Relaxed surfaces of CsHfCuSe3 (Cmcm)

Miller indices refer to the conventional cell with roughly a = 3.9 Å, b = 15.9 Å, c = 10.2 Å. A slab's termination, or an adsorbate's site, needn't be the most stable one. Unless it was free, the lattice is the bulk crystal's, which may come from another functional.

A (011) slab (4 Cs, 4 Cu, 4 Hf and 12 Se atoms), relaxed in RPBE:
24
Lattice="3.9833 0 0 0 19.6958 0 0 0 25.7369" pbc="T T F"
Cu 0 2.897 8.423
Se 1.992 4.142 8.763
Se 0 0.602 9.093
Se 1.992 9.941 10.19
Hf 1.992 1.993 10.3
Cs 0 6.642 10.67
Cs 0 16.481 10.757
Se 1.992 13.395 11.048
Hf 0 11.537 11.155
Se 0 2.923 12.006
Se 1.992 19.203 12.124
Cu 1.992 9.739 12.647
Cu 0 0.72 13.09
Se 0 10.951 13.613
Se 1.992 7.536 13.731
Hf 1.992 18.618 14.582
Se 0 16.76 14.689
Cs 1.992 13.674 14.979
Cs 1.992 3.816 15.067
Hf 0 8.466 15.437
Se 0 0.518 15.547
Se 1.992 9.857 16.644
Se 0 6.317 16.974
Cu 1.992 7.562 17.314

A (011) slab with CO added as an adsorbate (1 C, 8 Cs, 8 Cu, 8 Hf, 1 O and 24 Se atoms), relaxed in RPBE with the first 24 atoms held:
50
Lattice="7.9665 0 0 0 19.6958 0 0 0 25.7369" pbc="T T F"
Cu 0 2.897 7.173
Cu 3.983 2.897 7.173
Se 1.992 4.142 7.513
Se 5.975 4.142 7.513
Se 0 0.602 7.843
Se 3.983 0.602 7.843
Se 1.992 9.941 8.94
Se 5.975 9.941 8.94
Hf 1.992 1.993 9.05
Hf 5.975 1.993 9.05
Cs 0 6.642 9.42
Cs 3.983 6.642 9.42
Cs 0 16.481 9.507
Cs 3.983 16.481 9.507
Se 1.992 13.395 9.798
Se 5.975 13.395 9.798
Hf 0 11.537 9.905
Hf 3.983 11.537 9.905
Se 0 2.923 10.756
Se 3.983 2.923 10.756
Se 1.992 19.203 10.874
Se 5.975 19.203 10.874
Cu 1.992 9.739 11.397
Cu 5.975 9.739 11.397
Cu 0 0.719 11.84
Cu 3.983 0.718 11.84
Se -0.001 10.949 12.363
Se 3.984 10.95 12.364
Se 1.992 7.531 12.477
Se 5.976 7.531 12.477
Hf 1.99 18.617 13.332
Hf 5.973 18.618 13.332
Se 3.984 16.76 13.44
Se 7.964 16.762 13.43
Cs 1.986 13.689 13.721
Cs 1.991 3.807 13.812
Cs 5.975 3.804 13.812
Cs 5.983 13.669 13.782
Hf 0.001 8.46 14.181
Hf 3.984 8.458 14.178
Se 3.981 0.52 14.296
Se 7.965 0.519 14.296
Se 1.994 9.844 15.393
Se 5.974 9.846 15.394
Se 0 6.307 15.716
Se 3.985 6.306 15.715
Cu 1.993 7.549 16.053
Cu 5.975 7.552 16.055
C 0.179 13.046 17.234
O 0.194 12.741 18.33

A (011) slab (8 Cs, 8 Cu, 8 Hf and 24 Se atoms), relaxed in RPBE with the first 24 atoms held:
48
Lattice="7.9665 0 0 0 19.6958 0 0 0 25.7369" pbc="T T F"
Cu 0 2.897 7.173
Cu 3.983 2.897 7.173
Se 1.992 4.142 7.513
Se 5.975 4.142 7.513
Se 0 0.602 7.843
Se 3.983 0.602 7.843
Se 1.992 9.941 8.94
Se 5.975 9.941 8.94
Hf 1.992 1.993 9.05
Hf 5.975 1.993 9.05
Cs 0 6.642 9.42
Cs 3.983 6.642 9.42
Cs 0 16.481 9.507
Cs 3.983 16.481 9.507
Se 1.992 13.395 9.798
Se 5.975 13.395 9.798
Hf 0 11.537 9.905
Hf 3.983 11.537 9.905
Se 0 2.923 10.756
Se 3.983 2.923 10.756
Se 1.992 19.203 10.874
Se 5.975 19.203 10.874
Cu 1.992 9.739 11.397
Cu 5.975 9.739 11.397
Cu 0.001 0.719 11.841
Cu 3.982 0.719 11.841
Se 3.984 10.951 12.363
Se 7.965 10.951 12.363
Se 1.991 7.533 12.477
Se 5.975 7.534 12.479
Hf 1.992 18.614 13.331
Hf 5.975 18.615 13.331
Se 3.986 16.756 13.434
Se 7.964 16.756 13.434
Cs 1.991 13.696 13.664
Cs 1.991 3.824 13.811
Cs 5.975 3.801 13.823
Cs 5.975 13.648 13.822
Hf 0 8.463 14.183
Hf 3.982 8.463 14.183
Se 0.001 0.515 14.296
Se 3.982 0.515 14.296
Se 1.991 9.852 15.391
Se 5.974 9.852 15.392
Se 3.983 6.313 15.72
Se 7.965 6.313 15.721
Cu 1.991 7.557 16.058
Cu 5.974 7.557 16.058

A (130) slab (6 Cs, 6 Cu, 6 Hf and 18 Se atoms), relaxed in RPBE with the first 12 atoms held:
36
Lattice="10.2874 0 0 0 10.3633 0 0 0 25.507" pbc="T T F"
Cu 4.925 2.591 11.433
Cs 9.115 2.591 11.975
Se 5.978 0.514 12.184
Se 2.561 2.591 12.192
Se 5.978 4.668 12.184
Hf 3.347 0 12.754
Hf 3.347 5.182 12.754
Se 0.716 5.696 13.323
Se 4.133 7.772 13.315
Se 0.716 9.849 13.323
Cs 7.867 7.772 13.532
Cu 1.769 7.772 14.074
Cs 1.022 2.591 8.31
Se 8.077 0.46 8.812
Cu 7.079 2.591 8.768
Se 8.077 4.722 8.812
Se 4.698 2.591 8.929
Cs 10.105 7.772 9.407
Se 6.133 7.772 9.471
Hf 5.663 0.063 9.69
Hf 5.663 5.119 9.69
Se 2.975 5.663 10.093
Se 2.975 9.882 10.093
Cu 4.019 7.772 10.83
Cu 2.675 2.591 14.677
Se 3.719 0.481 15.414
Se 3.719 4.701 15.414
Hf 1.031 5.244 15.817
Hf 1.031 10.301 15.817
Se 0.561 2.591 16.036
Cs 6.877 2.591 16.1
Se 1.996 7.772 16.578
Se 8.904 5.642 16.695
Cu 9.903 7.772 16.739
Se 8.904 9.903 16.695
Cs 5.672 7.772 17.197

A (130) slab (6 Cs, 6 Cu, 6 Hf and 18 Se atoms), relaxed in RPBE with the first 19 atoms held:
36
Lattice="10.2874 0 0 0 10.3633 0 0 0 25.507" pbc="T T F"
Cs 1.022 2.591 7.06
Cu 7.079 2.591 7.518
Se 8.077 0.46 7.562
Se 8.077 4.722 7.562
Se 4.698 2.591 7.679
Se 6.133 7.772 8.221
Cs 10.105 7.772 8.157
Hf 5.663 0.063 8.44
Hf 5.663 5.119 8.44
Se 2.975 5.663 8.843
Se 2.975 9.882 8.843
Cu 4.019 7.772 9.58
Cu 4.925 2.591 10.183
Cs 9.115 2.591 10.725
Se 5.978 0.514 10.934
Se 2.561 2.591 10.942
Se 5.978 4.668 10.934
Hf 3.347 0 11.504
Hf 3.347 5.182 11.504
Se 0.657 5.749 11.761
Se 0.657 9.796 11.761
Cs 7.784 7.772 11.913
Se 4.125 7.772 12.056
Cu 1.725 7.772 12.681
Cu 2.504 2.591 13.403
Se 3.501 0.469 14.162
Se 3.501 4.713 14.162
Hf 0.788 5.26 14.29
Hf 0.788 10.285 14.29
Se 0.276 2.591 14.493
Cs 6.632 2.591 14.684
Se 8.645 5.642 15.089
Se 8.645 9.903 15.089
Se 1.727 7.772 15.158
Cu 9.636 7.772 15.194
Cs 5.464 7.772 15.689

A (130) slab with CO added as an adsorbate (1 C, 6 Cs, 6 Cu, 6 Hf, 1 O and 18 Se atoms), relaxed in RPBE with the first 19 atoms held:
38
Lattice="10.2874 0 0 0 10.3633 0 0 0 25.507" pbc="T T F"
Cs 1.022 2.591 7.06
Cu 7.079 2.591 7.518
Se 8.077 0.46 7.562
Se 8.077 4.722 7.562
Se 4.698 2.591 7.679
Se 6.133 7.772 8.221
Cs 10.105 7.772 8.157
Hf 5.663 0.063 8.44
Hf 5.663 5.119 8.44
Se 2.975 5.663 8.843
Se 2.975 9.882 8.843
Cu 4.019 7.772 9.58
Cu 4.925 2.591 10.183
Cs 9.115 2.591 10.725
Se 5.978 0.514 10.934
Se 2.561 2.591 10.942
Se 5.978 4.668 10.934
Hf 3.347 0 11.504
Hf 3.347 5.182 11.504
Se 0.692 5.735 11.78
Se 0.668 9.771 11.759
Cs 7.802 7.751 11.89
Se 4.133 7.779 12.062
Cu 1.729 7.748 12.717
Cu 2.503 2.624 13.415
Se 3.489 0.492 14.169
Se 3.566 4.709 14.165
Hf 0.797 10.255 14.282
Se 0.241 2.571 14.424
Hf 0.829 5.235 14.388
Cs 6.623 2.584 14.653
Se 8.639 9.886 15.046
Se 1.754 7.82 15.188
Cu 9.657 7.774 15.233
Se 8.7 5.633 15.256
Cs 5.468 7.805 15.682
C 1.203 4.677 16.634
O 1.356 4.398 17.737

A (130) slab with CO added as an adsorbate (1 C, 6 Cs, 6 Cu, 6 Hf, 1 O and 18 Se atoms), relaxed in RPBE with the first 19 atoms held:
38
Lattice="10.2874 0 0 0 10.3633 0 0 0 25.507" pbc="T T F"
Cs 1.022 2.591 7.06
Cu 7.079 2.591 7.518
Se 8.077 0.46 7.562
Se 8.077 4.722 7.562
Se 4.698 2.591 7.679
Se 6.133 7.772 8.221
Cs 10.105 7.772 8.157
Hf 5.663 0.063 8.44
Hf 5.663 5.119 8.44
Se 2.975 5.663 8.843
Se 2.975 9.882 8.843
Cu 4.019 7.772 9.58
Cu 4.925 2.591 10.183
Cs 9.115 2.591 10.725
Se 5.978 0.514 10.934
Se 2.561 2.591 10.942
Se 5.978 4.668 10.934
Hf 3.347 0 11.504
Hf 3.347 5.182 11.504
Se 0.653 5.752 11.738
Se 0.652 9.793 11.739
Cs 7.807 7.772 11.983
Se 4.113 7.772 12.064
Cu 1.703 7.772 12.68
Cu 2.487 2.588 13.403
Se 3.482 0.468 14.168
Se 3.481 4.71 14.168
Hf 0.77 5.26 14.259
Hf 0.771 10.293 14.259
Se 0.246 2.593 14.461
Cs 6.693 2.589 14.792
Se 8.659 5.725 15.034
Se 8.664 9.817 15.038
Se 1.672 7.773 15.153
Cs 5.365 7.769 15.685
Cu 9.648 7.767 16.075
C 9.443 7.783 17.903
O 9.186 7.807 19.031
